Relaxed structures: In(101) on ZrO2(210) (polar orthorhombic hafnia structure)

The metal film is strained to fit the substrate, and the learned potential PET-MAD placed it. DFT then relaxed the substrate's upper half and the film's two nearest planes, with the rest of the film rigid.

The strained film alone (48 In atoms), relaxed in r2SCAN+rVV10:
48
Lattice="0 10.1686 0 -11.4129 0 0 0 0 30.138" pbc="T T F"
In -10.615 1.905 16.418
In -7.884 3.049 16.403
In -3.406 1.307 16.502
In -1.572 3.829 16.477
In -0.369 6.684 16.461
In -1.059 9.599 16.518
In -6.317 0.458 16.592
In -4.99 3.96 16.603
In -8.88 5.895 16.582
In -3.443 6.628 16.605
In -9.235 9.183 16.581
In -6.306 7.547 16.701
In -8.326 0.799 19.181
In -5.43 2.24 19.241
In -2.571 0.567 19.324
In -11.267 2.405 19.316
In -8.313 4.087 19.308
In -2.704 4.095 19.255
In -11.144 5.702 19.27
In -5.507 5.716 19.273
In -8.351 7.483 19.309
In -2.558 7.472 19.314
In -5.46 9.077 19.293
In -11.072 9.164 19.272
In -10.427 0.645 21.885
In -4.721 0.645 21.885
In -7.574 2.34 21.885
In -1.867 2.34 21.885
In -10.427 4.035 21.885
In -4.721 4.035 21.885
In -7.574 5.73 21.885
In -1.867 5.73 21.885
In -10.427 7.425 21.885
In -4.721 7.425 21.885
In -7.574 9.119 21.885
In -1.867 9.119 21.885
In -6.715 0.81 24.585
In -1.009 0.81 24.585
In -9.568 2.505 24.585
In -3.862 2.505 24.585
In -6.715 4.2 24.585
In -1.009 4.2 24.585
In -9.568 5.894 24.585
In -3.862 5.894 24.585
In -6.715 7.589 24.585
In -1.009 7.589 24.585
In -9.568 9.284 24.585
In -3.862 9.284 24.585

The substrate's slab alone (64 O and 32 Zr atoms), relaxed in r2SCAN+rVV10:
96
Lattice="0 10.1686 0 -11.4129 0 0 0 0 30.138" pbc="T T F"
O -1.14 0.905 5.537
O -6.975 1.186 5.5
O -1.14 5.989 5.537
O -6.975 6.27 5.5
Zr -5.427 0.148 6.143
Zr -5.427 5.232 6.143
O -3.834 1.357 6.307
Zr -11.19 2.089 6.309
O -3.834 6.441 6.307
Zr -11.19 7.173 6.309
O -9.582 0.937 6.485
O -3.708 3.948 6.546
O -9.582 6.022 6.485
O -3.708 9.032 6.546
O -9.53 3.463 6.623
O -9.53 8.547 6.623
Zr -7.883 2.297 6.917
O -6.193 3.498 6.891
Zr -7.883 7.381 6.917
O -6.193 8.583 6.891
Zr -2.205 0.109 7.046
Zr -2.205 5.194 7.046
O -0.918 3.475 7.254
O -0.918 8.559 7.254
O -5.745 0.954 7.963
O -0.275 0.999 8.043
Zr -4.341 2.63 7.973
O -5.745 6.038 7.963
O -0.275 6.083 8.043
Zr -4.341 7.714 7.973
Zr -9.827 4.919 8.22
Zr -9.827 10.003 8.22
O -8.247 1.211 8.626
O -8.247 6.295 8.626
O -2.832 1.285 8.72
O -2.832 6.369 8.72
O -8.144 3.771 8.846
O -8.144 8.855 8.846
O -2.765 3.809 9.026
O -2.765 8.893 9.026
Zr -1.084 2.549 9.271
O -10.61 3.28 9.332
Zr -1.084 7.633 9.271
O -10.61 8.365 9.332
Zr -6.64 0.007 9.559
O -5.507 3.253 9.575
Zr -6.64 5.091 9.559
O -5.507 8.337 9.575
O -10.098 0.754 10.287
Zr -8.906 2.48 10.34
O -10.098 5.838 10.287
Zr -8.906 7.564 10.34
Zr -2.984 0.078 10.595
O -4.902 0.753 10.562
Zr -2.984 5.163 10.595
O -4.902 5.837 10.562
O -1.333 1.314 10.899
O -1.333 6.398 10.899
O -7.379 1.206 11.067
O -7.379 6.29 11.067
O -1.276 3.873 11.183
O -1.276 8.958 11.183
O -7.277 3.732 11.284
O -7.277 8.816 11.284
Zr -5.676 2.395 11.679
Zr -5.676 7.479 11.679
O -3.824 3.588 11.843
O -3.824 8.673 11.843
O -9.779 3.515 11.924
O -9.779 8.599 11.924
Zr -11.181 0.106 11.955
Zr -11.181 5.191 11.955
O -3.202 0.995 12.627
O -3.202 6.079 12.627
Zr -1.909 2.693 12.857
Zr -1.909 7.777 12.857
O -9.332 0.975 12.969
Zr -7.628 4.842 12.971
O -9.332 6.059 12.969
Zr -7.628 9.926 12.971
O -5.994 0.941 13.276
O -5.994 6.026 13.276
O -0.407 1.435 13.368
O -5.928 3.501 13.414
O -0.407 6.52 13.368
O -5.928 8.585 13.414
O -0.264 3.927 13.601
Zr -4.329 4.671 13.564
O -0.264 9.012 13.601
Zr -4.329 9.755 13.564
Zr -10.09 2.708 13.743
Zr -10.09 7.792 13.743
O -2.96 3.502 14.357
O -8.55 3.749 14.394
O -2.96 8.586 14.357
O -8.55 8.834 14.394

The strained film alone (48 In atoms), relaxed in r2SCAN+rVV10:
48
Lattice="0 10.1686 0 -11.4129 0 0 0 0 30.138" pbc="T T F"
In -10.941 0.433 16.793
In -5.235 0.433 16.793
In -8.088 2.128 16.793
In -2.382 2.128 16.793
In -10.941 3.823 16.793
In -5.235 3.823 16.793
In -8.088 5.518 16.793
In -2.382 5.518 16.793
In -10.941 7.212 16.793
In -5.235 7.212 16.793
In -8.088 8.907 16.793
In -2.382 8.907 16.793
In -7.222 0.549 19.481
In -1.516 0.549 19.481
In -10.076 2.244 19.481
In -4.369 2.244 19.481
In -7.222 3.939 19.481
In -1.516 3.939 19.481
In -10.076 5.634 19.481
In -4.369 5.634 19.481
In -7.222 7.328 19.481
In -1.516 7.328 19.481
In -10.076 9.023 19.481
In -4.369 9.023 19.481
In -9.22 0.739 22.068
In -3.514 0.739 22.068
In -6.367 2.434 22.068
In -0.66 2.434 22.068
In -9.22 4.128 22.068
In -3.514 4.128 22.068
In -6.367 5.823 22.068
In -0.66 5.823 22.068
In -9.22 7.518 22.068
In -3.514 7.518 22.068
In -6.367 9.213 22.068
In -0.66 9.213 22.068
In -11.215 0.903 24.767
In -5.508 0.903 24.767
In -8.361 2.598 24.767
In -2.655 2.598 24.767
In -11.215 4.293 24.767
In -5.508 4.293 24.767
In -8.361 5.988 24.767
In -2.655 5.988 24.767
In -11.215 7.683 24.767
In -5.508 7.683 24.767
In -8.361 9.377 24.767
In -2.655 9.377 24.767
